Relaxed point defects in ZnMg4Se5 (Cmc21)

Each is one defect in a periodic cell, named by the atoms that it adds and removes. Nearby atoms may have rearranged, and its site needn't be the most stable one. Unless it was free, the lattice is the bulk crystal's, which may come from another functional.

One Mg vacancy (Mg31Se40Zn8), relaxed in r2SCAN:
79
Lattice="-10.4588 -3.6156 -6.7609 10.4588 3.6156 -6.7609 10.4588 -10.8469 -13.5217" pbc="T T T"
Mg 8.403 -9.689 -23.674
Mg 12.485 -9.587 -23.661
Se 8.39 -9.632 -21.089
Se 12.429 -9.65 -21.07
Se 1.999 -13.041 -21.002
Zn 10.419 -8.461 -20.262
Mg 6.325 -8.325 -20.263
Mg 14.567 -8.464 -20.225
Mg 2.327 -10.585 -19.687
Se -0.054 -11.986 -17.863
Se 4.014 -11.94 -17.899
Se 1.989 -8.632 -17.773
Se 10.411 -8.393 -17.796
Se 12.358 -4.931 -17.824
Se 6.221 -8.471 -17.712
Se 14.638 -8.45 -17.651
Se 4.159 -4.888 -17.722
Se 8.463 -4.858 -17.634
Mg 8.357 -9.681 -16.952
Mg 2.047 -6.17 -17.02
Mg 14.53 -5.976 -17.02
Zn -0.022 -9.702 -16.884
Mg 6.307 -6.044 -16.876
Mg 4.117 -9.668 -16.788
Mg 12.482 -9.576 -16.805
Zn 10.433 -6.131 -16.81
Se -0.012 -9.794 -14.428
Se 8.282 -9.746 -14.369
Se -3.999 -9.554 -14.351
Se 10.53 -6.22 -14.358
Se 2.001 -6.018 -14.414
Se 14.319 -5.272 -14.426
Se 13.037 -3.228 -14.364
Se 0.014 -2.472 -14.377
Se -1.987 -5.958 -14.271
Se 6.309 -5.977 -14.306
Se 4.119 -2.373 -14.328
Se 8.399 -2.423 -14.337
Se 4.183 -9.635 -14.247
Zn 10.245 -8.563 -13.658
Mg 2.01 -8.469 -13.617
Mg 4.132 -4.816 -13.552
Mg 6.227 -1.122 -13.553
Mg -1.927 -8.402 -13.45
Mg 6.285 -8.404 -13.488
Mg 8.52 -4.889 -13.494
Zn 0.057 -4.785 -13.501
Mg 2.043 -1.062 -13.508
Se -4.211 -4.857 -10.963
Se 4.192 -4.876 -10.973
Se 0.101 -4.795 -10.992
Se -2.04 -1.299 -10.959
Se 6.232 -1.236 -10.956
Se 10.452 -1.116 -11.003
Se 6.276 -8.464 -10.92
Se 8.477 -4.814 -10.929
Se 1.985 -1.212 -10.921
Mg 6.138 1.262 -10.308
Mg 2.157 -6.19 -10.16
Mg -2.039 -5.991 -10.18
Mg 6.35 -6.016 -10.157
Zn -0.008 -2.464 -10.198
Mg -6.342 -6.054 -10.134
Mg 4.111 -2.442 -10.144
Mg 8.369 -2.379 -10.09
Zn 10.437 1.215 -10.082
Mg -4.17 -2.447 -9.999
Se 0.005 -2.499 -7.681
Se 6.159 1.171 -7.68
Se 4.116 -2.525 -7.557
Se -4.29 -2.326 -7.496
Mg 4.276 -4.98 -6.764
Mg -2.141 -1.254 -6.804
Mg 6.241 -1.24 -6.782
Mg 8.309 2.275 -6.786
Mg 2.045 -1.239 -6.706
Zn -0.553 -4.522 -6.555
Se -2.044 -1.287 -4.204
Se 1.98 -1.2 -4.129
